Relaxed structures from a DFT study of C on Al's site next to C on Al's site in Al2O3 (R-3c)

They can include metastable forms and reference structures, such as a clean host or a free molecule. Learned potentials proposed many of the starting structures, and made any amorphous part.

The perfect supercell (76 Al and 114 O atoms), relaxed in HSEsol:
190
Lattice="4.73 10.9236 -4.3021 7.0951 -9.5581 -4.3021 -11.8251 -1.3654 -4.3021" pbc="T T T"
O -0.724 -1.477 -11.83
O 1.641 0.112 -11.83
O -0.918 1.365 -11.83
Al -0.001 0 -10.994
Al -0.001 -2.731 -10.516
Al -2.366 1.365 -10.516
Al 2.364 1.365 -10.515
O -1.642 -5.35 -9.679
O -3.813 -4.097 -9.679
O 0.917 -4.096 -9.679
O -1.642 -2.843 -9.679
O 3.088 -2.843 -9.679
O -4.007 -1.254 -9.679
O 0.723 -1.254 -9.679
O 5.453 -1.254 -9.679
O -1.448 0 -9.679
O 3.282 0 -9.679
O -4.007 1.253 -9.679
O 0.723 1.253 -9.679
O 5.453 1.253 -9.679
O -1.642 2.842 -9.679
O 3.088 2.842 -9.679
O -3.813 4.096 -9.679
O 0.917 4.096 -9.679
O -1.642 5.35 -9.679
Al -4.731 -5.462 -8.843
Al 0 -5.462 -8.843
Al -2.366 -1.366 -8.843
Al 2.365 -1.366 -8.843
Al 7.095 -1.366 -8.843
Al -4.731 2.731 -8.843
Al -0.001 2.731 -8.843
Al 4.729 2.731 -8.843
Al -2.366 6.827 -8.843
Al -4.731 -8.193 -8.364
Al -2.366 -4.097 -8.365
Al 2.365 -4.097 -8.364
Al -4.731 0 -8.365
Al 0 0 -8.365
Al 4.73 0 -8.365
Al 9.46 0 -8.365
Al -2.366 4.096 -8.365
Al 2.364 4.096 -8.364
Al -4.731 8.192 -8.364
O -0.918 -9.558 -7.528
O -3.089 -8.305 -7.528
O -5.454 -6.716 -7.528
O -0.724 -6.716 -7.528
O -3.283 -5.462 -7.528
O 1.447 -5.462 -7.528
O -5.454 -4.208 -7.528
O -0.724 -4.208 -7.528
O 4.006 -4.208 -7.528
O -3.089 -2.619 -7.528
O 1.641 -2.619 -7.528
O 6.371 -2.619 -7.528
O -5.648 -1.366 -7.528
O -0.918 -1.366 -7.528
O 3.812 -1.366 -7.528
O 8.542 -1.366 -7.528
O -3.089 -0.112 -7.528
O 1.641 -0.112 -7.528
O 6.371 -0.112 -7.528
O -5.454 1.477 -7.528
O -0.724 1.477 -7.528
O 4.006 1.477 -7.528
O 8.736 1.477 -7.528
O -3.283 2.731 -7.528
O 1.447 2.731 -7.528
O 6.177 2.731 -7.528
O -5.454 3.984 -7.528
O -0.724 3.984 -7.528
O 4.006 3.984 -7.528
O 8.736 3.984 -7.528
O -7.819 5.573 -7.528
O -3.089 5.573 -7.528
O 1.641 5.573 -7.528
O -5.648 6.827 -7.528
O -0.918 6.827 -7.528
O -3.089 8.081 -7.528
Al -7.096 -6.827 -6.692
Al -2.366 -6.827 -6.692
Al 2.365 -6.827 -6.692
Al -4.731 -2.731 -6.692
Al 0 -2.731 -6.692
Al 4.73 -2.731 -6.692
Al 9.46 -2.731 -6.692
Al -7.096 1.365 -6.692
Al -2.365 1.365 -6.692
Al 2.365 1.365 -6.692
Al 7.095 1.365 -6.692
Al -4.731 5.462 -6.692
Al -0.001 5.462 -6.692
Al 4.729 5.462 -6.692
Al -2.366 9.558 -6.692
Al 2.364 -9.558 -6.213
Al -4.731 -5.462 -6.213
Al -0.001 -5.462 -6.213
Al 4.729 -5.462 -6.213
Al -7.096 -1.366 -6.213
Al -2.366 -1.366 -6.213
Al 2.365 -1.366 -6.214
Al 7.095 -1.366 -6.214
Al -9.461 2.731 -6.214
Al -4.731 2.731 -6.213
Al 0 2.731 -6.214
Al 4.73 2.731 -6.214
Al -2.366 6.827 -6.213
Al 2.364 6.827 -6.213
Al 7.094 6.827 -6.214
O 3.088 -8.081 -5.377
O 0.917 -6.827 -5.377
O 5.647 -6.827 -5.377
O -1.642 -5.574 -5.377
O 3.088 -5.574 -5.377
O 7.818 -5.574 -5.377
O -8.737 -3.985 -5.377
O -4.007 -3.985 -5.377
O 0.723 -3.985 -5.377
O 5.453 -3.985 -5.377
O -6.178 -2.731 -5.377
O -1.448 -2.731 -5.377
O 3.282 -2.731 -5.377
O -8.737 -1.478 -5.377
O -4.007 -1.478 -5.377
O 0.723 -1.478 -5.377
O 5.453 -1.477 -5.377
O -6.372 0.112 -5.377
O -1.642 0.112 -5.377
O 3.088 0.112 -5.377
O -8.543 1.365 -5.377
O -3.813 1.365 -5.377
O 0.917 1.365 -5.377
O 5.647 1.365 -5.377
O -6.372 2.619 -5.377
O -1.642 2.619 -5.377
O 3.088 2.619 -5.377
O -4.007 4.208 -5.377
O 0.723 4.208 -5.377
O 5.453 4.208 -5.377
O -1.448 5.462 -5.377
O 3.282 5.462 -5.377
O 0.723 6.715 -5.377
O 5.453 6.715 -5.377
O 3.088 8.304 -5.377
O 0.917 9.558 -5.377
Al 4.729 -8.193 -4.541
Al -2.366 -4.097 -4.541
Al 2.364 -4.097 -4.541
Al -9.461 0 -4.541
Al -4.731 0 -4.541
Al -0.001 0 -4.541
Al 4.73 0 -4.541
Al -2.366 4.096 -4.541
Al 2.364 4.096 -4.541
Al 4.729 8.192 -4.541
Al 2.364 -6.827 -4.062
Al -4.731 -2.731 -4.062
Al -0.001 -2.731 -4.062
Al 4.729 -2.731 -4.062
Al -7.096 1.365 -4.062
Al -2.366 1.365 -4.062
Al 2.364 1.365 -4.062
Al -0.001 5.462 -4.062
Al 4.729 5.462 -4.063
O 1.641 -5.35 -3.226
O -0.918 -4.097 -3.226
O 3.812 -4.097 -3.226
O -3.089 -2.843 -3.226
O 1.641 -2.843 -3.226
O -5.454 -1.254 -3.226
O -0.724 -1.254 -3.226
O 4.006 -1.254 -3.226
O -3.283 0 -3.226
O 1.447 0 -3.226
O -5.454 1.253 -3.226
O -0.724 1.253 -3.226
O 4.006 1.253 -3.226
O -3.089 2.842 -3.226
O 1.641 2.842 -3.226
O -0.918 4.096 -3.226
O 3.812 4.096 -3.226
O 1.641 5.35 -3.226
Al -2.366 -1.366 -2.39
Al 2.364 -1.366 -2.39
Al -0.001 2.731 -2.39
Al -0.001 0 -1.911
O 0.917 -1.366 -1.075
O -1.642 -0.112 -1.075
O 0.723 1.477 -1.075

A periodic cell (74 Al, 2 C and 114 O atoms, charge +4, net moment 2 μB), relaxed in HSEsol:
190
Lattice="4.73 10.9236 -4.3021 7.0951 -9.5581 -4.3021 -11.8251 -1.3654 -4.3021" pbc="T T T"
O -0.763 -1.472 -11.791
O 1.645 0.12 -11.781
O -0.896 1.383 -11.821
Al 0.001 0.003 -10.932
Al -0.028 -2.725 -10.483
Al -2.359 1.371 -10.48
Al 2.374 1.363 -10.463
O -1.654 -5.37 -9.677
O -3.831 -4.122 -9.678
O 0.914 -4.089 -9.701
O -1.664 -2.86 -9.673
O 3.086 -2.84 -9.699
O -4.026 -1.256 -9.687
O 0.718 -1.256 -9.674
O 5.488 -1.237 -9.664
O -1.453 0.005 -9.668
O 3.305 0.003 -9.664
O -4 1.255 -9.689
O 0.723 1.255 -9.657
O 5.493 1.261 -9.669
O -1.637 2.847 -9.67
O 3.088 2.85 -9.67
O -3.811 4.088 -9.681
O 0.916 4.088 -9.681
O -1.64 5.346 -9.666
O -3.995 6.836 -9.488
Al -2.384 -1.372 -8.851
Al 2.371 -1.364 -8.865
Al 4.744 2.736 -8.855
Al -4.729 -5.467 -8.84
Al -0.007 -5.46 -8.848
Al 7.111 -1.36 -8.84
Al -4.735 2.723 -8.844
Al 0.004 2.733 -8.826
Al -2.254 6.822 -8.778
Al -2.38 -4.102 -8.352
Al 2.36 -4.099 -8.381
Al -4.747 -0.005 -8.368
Al 4.748 0.007 -8.357
Al -2.356 4.079 -8.355
Al 2.371 4.094 -8.359
Al -4.762 -8.126 -8.263
Al 9.421 -0.075 -8.283
Al -0.007 -0.002 -8.342
Al -4.638 8.266 -8.307
O -3.103 -8.328 -7.553
O 1.641 -2.621 -7.551
O 8.782 1.485 -7.561
O -3.11 5.588 -7.563
O -5.649 6.884 -7.591
O -0.893 -9.527 -7.474
O -5.487 -6.685 -7.516
O -0.724 -6.715 -7.524
O -3.306 -5.476 -7.531
O 1.448 -5.453 -7.527
O -5.501 -4.208 -7.531
O -0.724 -4.215 -7.538
O 4.001 -4.212 -7.537
O -3.129 -2.626 -7.539
O 6.364 -2.621 -7.519
O -5.753 -1.41 -7.546
O -0.941 -1.369 -7.544
O 3.817 -1.371 -7.54
O 8.528 -1.411 -7.509
O -3.124 -0.129 -7.544
O 1.646 -0.11 -7.534
O 6.389 -0.11 -7.52
O -5.466 1.476 -7.54
O -0.722 1.475 -7.509
O 4.028 1.494 -7.534
O -3.284 2.728 -7.522
O 1.45 2.723 -7.507
O 6.195 2.757 -7.53
O -5.459 3.999 -7.545
O -0.726 3.978 -7.509
O 4.018 4.004 -7.531
O 8.741 4.007 -7.523
O -7.819 5.571 -7.529
O 1.653 5.572 -7.524
O -0.888 6.831 -7.515
O -3.033 8.085 -7.481
Al -7.104 -6.817 -6.662
Al -2.361 -6.83 -6.688
Al 2.364 -6.829 -6.707
Al 9.453 -2.772 -6.67
Al -4.774 -2.736 -6.703
Al -0.01 -2.729 -6.744
Al 4.723 -2.737 -6.728
Al -2.381 1.336 -6.731
Al -7.094 1.354 -6.689
Al 2.392 1.36 -6.725
Al 7.109 1.38 -6.705
Al -4.75 5.481 -6.703
Al 0.015 5.451 -6.685
Al 4.717 5.494 -6.704
Al -2.326 9.583 -6.665
Al 2.363 -1.369 -6.276
Al 2.408 -9.553 -6.203
Al -4.731 -5.461 -6.198
Al -0.005 -5.459 -6.218
Al 4.738 -5.473 -6.244
Al -2.405 -1.391 -6.24
Al 7.08 -1.38 -6.2
Al -9.449 2.698 -6.201
Al -4.746 2.742 -6.22
Al 0.019 2.711 -6.203
Al 4.736 2.772 -6.235
Al 2.363 6.838 -6.217
Al 7.113 6.786 -6.207
Al -2.35 6.856 -6.174
Al -7.169 -1.334 -6.139
O 3.135 -8.081 -5.375
O 5.689 -6.853 -5.392
O 0.939 -6.813 -5.374
O 7.821 -5.676 -5.351
O -1.642 -5.575 -5.381
O 3.121 -5.604 -5.389
O -4.032 -3.98 -5.378
O 0.737 -3.961 -5.352
O 5.448 -4.007 -5.382
O -1.473 -2.762 -5.431
O -6.231 -2.739 -5.409
O 3.26 -2.749 -5.386
O -4.04 -1.481 -5.386
O 0.719 -1.486 -5.426
O -6.383 0.12 -5.37
O -1.698 0.108 -5.424
O 3.127 0.107 -5.416
O -8.555 1.332 -5.369
O -3.843 1.361 -5.391
O 5.661 1.41 -5.397
O -6.384 2.62 -5.382
O 3.088 2.621 -5.377
O -4.006 4.215 -5.396
O 0.728 4.193 -5.36
O 5.461 4.255 -5.395
O -1.447 5.465 -5.384
O 3.296 5.489 -5.37
O 0.735 6.716 -5.366
O 5.47 6.81 -5.429
O 3.1 8.351 -5.379
O 1.022 9.602 -5.36
O 5.407 -1.485 -5.344
O 0.918 1.308 -5.314
O -1.621 2.605 -5.343
O -8.702 -1.48 -5.237
Al 2.396 -4.164 -4.643
Al -2.384 -4.114 -4.558
Al -0.093 -0.073 -4.598
Al 4.768 0.074 -4.622
Al -2.375 4.114 -4.551
Al 4.728 -8.123 -4.488
Al -9.374 -0.022 -4.455
Al -4.757 -0.012 -4.544
Al 2.37 4.11 -4.546
Al 4.684 8.178 -4.491
Al 2.363 -6.822 -4.065
Al 4.731 -2.8 -4.115
Al -4.704 -2.719 -4.059
Al -0.087 -2.71 -4.148
Al -2.477 1.37 -4.128
Al 2.41 1.38 -4.112
Al 4.724 5.448 -4.057
Al 0.003 5.469 -4.062
Al -7.077 1.383 -4.045
O -0.759 -1.251 -3.367
O -0.736 1.357 -3.417
O 1.638 -5.248 -3.252
O 1.729 -0.283 -3.35
O -0.906 -4.063 -3.234
O 3.77 -4.071 -3.211
O -3.079 -2.851 -3.233
O 1.715 -2.495 -3.184
C 2.357 -1.364 -3.235
O 3.66 -1.383 -3.204
O -5.421 -1.25 -3.218
O -3.23 0.008 -3.194
O -5.429 1.249 -3.226
O 3.994 1.207 -3.225
O 1.624 2.748 -3.174
O -3.092 2.846 -3.239
O -0.92 4.105 -3.224
O 3.798 4.069 -3.233
O 1.633 5.303 -3.209
Al -2.292 -1.397 -2.464
Al -0.019 2.772 -2.396
O -1.296 0.018 -1.097
C 0.007 -0.002 -1.066
O 0.649 1.13 -1.117
O 0.635 -1.083 -0.952

A periodic cell (74 Al, 2 C and 114 O atoms, charge +3, net moment 1 μB), relaxed in HSEsol:
190
Lattice="4.73 10.9236 -4.3021 7.0951 -9.5581 -4.3021 -11.8251 -1.3654 -4.3021" pbc="T T T"
O -0.725 -1.495 -11.851
O 1.643 0.099 -11.817
O -0.933 1.354 -11.827
Al -0.011 -0.01 -10.996
Al 0.025 -2.725 -10.512
Al -2.38 1.362 -10.505
Al 2.364 1.357 -10.483
O -3.816 -4.124 -9.725
O 0.926 -4.097 -9.685
O 3.096 -2.854 -9.681
O -1.633 -2.819 -9.672
O -4.054 -1.251 -9.668
O 0.723 -1.261 -9.692
O 5.457 -1.26 -9.685
O -1.464 -0.013 -9.69
O 3.286 0.002 -9.663
O 0.713 1.242 -9.694
O -4.042 1.253 -9.678
O 5.451 1.253 -9.663
O -1.648 2.85 -9.685
O 3.089 2.851 -9.685
O -3.823 4.097 -9.674
O 0.914 4.099 -9.693
O -1.633 5.342 -9.673
O -1.616 -5.302 -9.631
Al -4.722 -5.493 -8.853
Al 0.004 2.717 -8.884
Al 4.729 2.74 -8.863
Al 0.032 -5.446 -8.812
Al 2.362 -1.371 -8.843
Al -2.392 -1.349 -8.841
Al 7.077 -1.344 -8.847
Al -4.74 2.736 -8.838
Al -2.368 6.806 -8.831
Al 2.388 -4.098 -8.359
Al -4.782 0.008 -8.359
Al -0.014 -0.015 -8.379
Al 9.443 0.005 -8.361
Al -2.365 4.08 -8.365
Al 2.359 4.085 -8.409
Al -4.731 -8.219 -8.335
Al -2.335 -4.1 -8.325
Al 4.698 0.022 -8.338
Al -4.732 8.185 -8.329
O 3.82 -1.393 -7.56
O 1.621 -0.146 -7.563
O -0.773 1.474 -7.59
O 1.446 2.719 -7.551
O 4.018 4.038 -7.557
O -7.855 5.541 -7.565
O -0.916 -9.562 -7.503
O -3.093 -8.311 -7.517
O -5.444 -6.721 -7.547
O -0.715 -6.701 -7.51
O -3.283 -5.468 -7.547
O 1.466 -5.45 -7.516
O -5.447 -4.207 -7.546
O -0.707 -4.194 -7.5
O 4.056 -4.226 -7.549
O -3.109 -2.626 -7.547
O 1.649 -2.634 -7.518
O 6.367 -2.606 -7.542
O -0.933 -1.365 -7.518
O 8.532 -1.352 -7.525
O -5.756 -1.323 -7.526
O -3.127 -0.123 -7.534
O 6.348 -0.098 -7.517
O -5.497 1.484 -7.52
O 3.969 1.535 -7.49
O 8.72 1.477 -7.522
O -3.295 2.723 -7.532
O 6.174 2.745 -7.524
O -5.446 3.98 -7.518
O -0.696 3.984 -7.5
O 8.736 3.985 -7.529
O -3.067 5.563 -7.514
O 1.62 5.569 -7.532
O -5.66 6.803 -7.548
O -0.927 6.861 -7.542
O -3.093 8.072 -7.52
O -7.998 2.766 -7.383
Al -0.041 5.524 -6.79
Al 4.81 5.472 -6.767
Al -7.092 -6.827 -6.697
Al -2.361 -6.826 -6.704
Al 2.378 -6.826 -6.7
Al -4.744 -2.727 -6.716
Al 0.012 -2.715 -6.681
Al 4.727 -2.736 -6.701
Al -2.393 1.348 -6.712
Al 7.088 1.371 -6.69
Al -4.72 5.455 -6.686
Al -2.364 9.551 -6.675
Al 9.506 -2.625 -6.634
Al 2.294 1.281 -6.634
Al -7.081 1.441 -6.604
Al -0.028 2.64 -6.304
Al 4.758 2.769 -6.266
Al 2.307 6.874 -6.269
Al 2.36 -9.559 -6.213
Al -4.729 -5.457 -6.223
Al 4.732 -5.464 -6.216
Al 0.011 -5.45 -6.197
Al -7.068 -1.429 -6.152
Al -2.374 -1.367 -6.218
Al 2.38 -1.373 -6.228
Al 7.073 -1.352 -6.228
Al -4.717 2.739 -6.199
Al -9.355 2.774 -6.155
Al -2.37 6.832 -6.204
Al 7.096 6.815 -6.206
O 3.126 0.092 -5.502
O 0.85 1.352 -5.496
O 2.984 3.021 -5.484
O 3.092 -8.081 -5.381
O 0.929 -6.821 -5.376
O 5.658 -6.832 -5.381
O -1.647 -5.565 -5.382
O 3.102 -5.573 -5.385
O 7.869 -5.607 -5.437
O -8.741 -4.001 -5.358
O -4.004 -3.981 -5.388
O 5.478 -4.002 -5.398
O -6.173 -2.765 -5.378
O -1.441 -2.712 -5.356
O 3.3 -2.74 -5.382
O -8.714 -1.482 -5.355
O -4.031 -1.474 -5.401
O 5.456 -1.496 -5.382
O -6.406 0.108 -5.408
O -1.663 0.112 -5.387
O -3.815 1.367 -5.379
O -1.622 2.612 -5.393
C 2.363 4.105 -5.378
O -3.986 4.208 -5.375
O 5.406 4.233 -5.372
O -1.359 5.41 -5.401
O 0.725 6.683 -5.369
O 5.371 6.665 -5.391
O 3.077 8.285 -5.394
O 0.911 9.549 -5.386
O 0.725 -3.971 -5.345
O 0.751 -1.451 -5.34
O -8.541 1.369 -5.318
O 5.558 1.405 -5.333
O -6.34 2.62 -5.322
O 1.064 4.12 -5.326
O 3.001 5.245 -5.35
Al -2.364 -4.091 -4.576
Al 4.65 -0.04 -4.628
Al -0.001 0.069 -4.63
Al -2.346 4.069 -4.555
Al 4.717 8.176 -4.552
Al 4.714 -8.187 -4.522
Al 2.386 -4.091 -4.549
Al -9.456 -0.01 -4.472
Al -4.739 0.009 -4.548
Al 2.38 -6.831 -4.083
Al -4.732 -2.708 -4.088
Al 0.013 -2.71 -4.053
Al 4.741 -2.738 -4.071
Al -2.361 1.353 -4.072
Al -0.023 5.507 -4.061
Al -7.097 1.371 -4.009
Al 4.726 5.389 -3.98
O -0.821 4.062 -3.281
O 1.682 -5.34 -3.238
O -0.938 -4.11 -3.189
O 3.824 -4.086 -3.221
O -3.091 -2.831 -3.242
O 1.65 -2.826 -3.204
O -5.463 -1.246 -3.241
O -0.646 -1.205 -3.209
O 3.999 -1.23 -3.227
O -3.277 -0.005 -3.235
O 1.706 0.23 -3.184
O -5.447 1.247 -3.223
O -0.69 1.227 -3.224
C 2.356 1.359 -3.186
O 3.655 1.352 -3.204
O -3.054 2.837 -3.228
O 1.737 2.453 -3.102
O 1.556 5.421 -3.033
Al -2.364 -1.352 -2.402
Al 2.421 -1.41 -2.335
Al -0.032 2.688 -2.346
Al -0.07 -0.005 -1.842
O 0.932 -1.352 -1.105
O -1.677 -0.12 -1.061
O 0.709 1.436 -1.03

A periodic cell (74 Al, 2 C and 114 O atoms, charge +2), relaxed in HSEsol:
190
Lattice="4.73 10.9236 -4.3021 7.0951 -9.5581 -4.3021 -11.8251 -1.3654 -4.3021" pbc="T T T"
O -0.726 -1.491 -11.857
O 1.644 0.102 -11.822
O -0.93 1.358 -11.829
Al -0.01 -0.013 -11.001
Al -0.008 -2.743 -10.518
Al -2.378 1.363 -10.506
Al 2.363 1.359 -10.493
O 0.927 -4.099 -9.687
O 3.1 -2.854 -9.681
O -1.649 -2.826 -9.686
O 0.717 -1.27 -9.698
O 5.458 -1.258 -9.68
O -4.054 -1.238 -9.663
O -1.464 -0.013 -9.692
O 3.285 0.003 -9.667
O 0.713 1.239 -9.698
O -4.039 1.257 -9.678
O 5.449 1.254 -9.665
O -1.646 2.85 -9.683
O 3.091 2.851 -9.692
O -3.82 4.099 -9.673
O 0.914 4.098 -9.697
O -1.634 5.342 -9.668
O -1.623 -5.315 -9.639
O -3.82 -4.067 -9.646
Al -4.704 -5.481 -8.87
Al 0.008 2.718 -8.886
Al 4.727 2.741 -8.865
Al 0.013 -5.445 -8.823
Al -2.39 -1.358 -8.847
Al 2.359 -1.374 -8.85
Al 7.079 -1.357 -8.835
Al -4.737 2.737 -8.835
Al -2.365 6.807 -8.823
Al -2.36 -4.088 -8.358
Al 2.388 -4.104 -8.36
Al -4.776 0.01 -8.356
Al -0.014 -0.017 -8.385
Al 9.439 -0.005 -8.355
Al -2.357 4.084 -8.361
Al 2.358 4.089 -8.418
Al -4.728 -8.203 -8.343
Al 4.703 0.018 -8.337
Al -4.731 8.187 -8.329
O 3.819 -1.395 -7.562
O 1.622 -0.147 -7.568
O -0.768 1.475 -7.592
O 1.452 2.711 -7.567
O 4.022 4.033 -7.569
O -7.848 5.546 -7.563
O -0.915 -9.56 -7.51
O -3.092 -8.313 -7.516
O -5.45 -6.716 -7.543
O -0.714 -6.701 -7.51
O -3.286 -5.465 -7.541
O 1.463 -5.45 -7.515
O -5.459 -4.205 -7.527
O -0.718 -4.192 -7.509
O 4.053 -4.224 -7.544
O -3.101 -2.609 -7.526
O 1.648 -2.636 -7.521
O 6.374 -2.605 -7.528
O -0.928 -1.363 -7.521
O 8.526 -1.356 -7.524
O -5.755 -1.321 -7.523
O -3.121 -0.116 -7.534
O 6.346 -0.097 -7.511
O -5.481 1.482 -7.512
O 3.971 1.532 -7.492
O 8.722 1.476 -7.521
O -3.286 2.727 -7.53
O 6.176 2.742 -7.525
O -5.436 3.984 -7.519
O -0.69 3.987 -7.499
O 8.734 3.986 -7.526
O -3.063 5.564 -7.51
O 1.619 5.576 -7.549
O -5.657 6.806 -7.549
O -0.922 6.857 -7.535
O -3.091 8.072 -7.518
O -7.948 2.744 -7.403
Al -0.028 5.524 -6.754
Al 4.8 5.469 -6.761
Al -7.091 -6.825 -6.696
Al -2.364 -6.821 -6.715
Al 2.377 -6.825 -6.702
Al -4.742 -2.727 -6.713
Al 0.006 -2.719 -6.69
Al 4.737 -2.735 -6.703
Al 9.443 -2.721 -6.673
Al -2.386 1.352 -6.711
Al 7.088 1.368 -6.688
Al -4.72 5.462 -6.684
Al -2.365 9.55 -6.675
Al 2.297 1.281 -6.639
Al -7.077 1.447 -6.598
Al -0.019 2.649 -6.307
Al -9.394 2.815 -6.267
Al 4.761 2.769 -6.264
Al 2.309 6.873 -6.269
Al 2.36 -9.561 -6.21
Al -4.731 -5.454 -6.23
Al 4.736 -5.465 -6.217
Al 0.009 -5.449 -6.207
Al -7.068 -1.428 -6.151
Al -2.376 -1.366 -6.221
Al 2.381 -1.376 -6.233
Al 7.087 -1.362 -6.203
Al -4.71 2.744 -6.195
Al -2.354 6.823 -6.192
Al 7.094 6.813 -6.206
O 3.125 0.09 -5.506
O 0.852 1.352 -5.502
O 2.991 3.016 -5.49
O 3.09 -8.082 -5.379
O 0.929 -6.821 -5.379
O 5.648 -6.839 -5.38
O -1.645 -5.564 -5.386
O 3.102 -5.573 -5.384
O 7.853 -5.629 -5.413
O -8.739 -4.002 -5.358
O -4.005 -3.976 -5.387
O 0.724 -3.971 -5.35
O 5.478 -4 -5.395
O -6.174 -2.761 -5.37
O -1.439 -2.71 -5.356
O 3.298 -2.741 -5.381
O -8.715 -1.48 -5.356
O -4.033 -1.468 -5.395
O 5.45 -1.492 -5.377
O -6.406 0.108 -5.406
O -1.66 0.112 -5.387
O -3.81 1.369 -5.375
O -1.615 2.614 -5.393
O 1.073 4.121 -5.395
C 2.371 4.108 -5.412
O -3.975 4.212 -5.372
O 5.418 4.234 -5.379
O 3.024 5.238 -5.414
O -1.341 5.417 -5.383
O 0.731 6.693 -5.379
O 5.374 6.666 -5.393
O 3.08 8.286 -5.396
O 0.909 9.548 -5.382
O 0.752 -1.45 -5.343
O -8.548 1.384 -5.338
O 5.557 1.408 -5.329
O -6.328 2.621 -5.314
Al -2.365 -4.092 -4.577
Al 2.385 -4.091 -4.551
Al 4.648 -0.037 -4.625
Al 0.002 0.071 -4.63
Al 4.715 -8.19 -4.521
Al -9.454 0.007 -4.487
Al -4.739 0.012 -4.544
Al -2.32 4.086 -4.55
Al 4.717 8.171 -4.546
Al 2.379 -6.83 -4.083
Al -4.731 -2.711 -4.083
Al 0.012 -2.71 -4.057
Al 4.745 -2.739 -4.071
Al -2.359 1.359 -4.071
Al -7.104 1.378 -4.019
Al 4.727 5.391 -3.973
Al 0.081 5.499 -3.978
O -0.828 4.054 -3.274
O 1.677 -5.34 -3.24
O -0.934 -4.107 -3.194
O 3.82 -4.086 -3.221
O -3.087 -2.826 -3.245
O 1.649 -2.825 -3.207
O -5.463 -1.246 -3.237
O -0.646 -1.204 -3.211
O 3.998 -1.232 -3.225
O -3.276 -0.003 -3.232
O 1.705 0.224 -3.19
O -5.45 1.246 -3.222
O -0.689 1.228 -3.224
O 3.656 1.341 -3.208
C 2.358 1.353 -3.192
O -3.057 2.838 -3.227
O 1.738 2.445 -3.113
O 1.604 5.371 -3.097
Al -2.365 -1.352 -2.398
Al 2.42 -1.412 -2.334
Al -0.032 2.692 -2.339
Al -0.071 -0.007 -1.842
O 0.933 -1.355 -1.107
O -1.678 -0.122 -1.062
O 0.707 1.429 -1.034
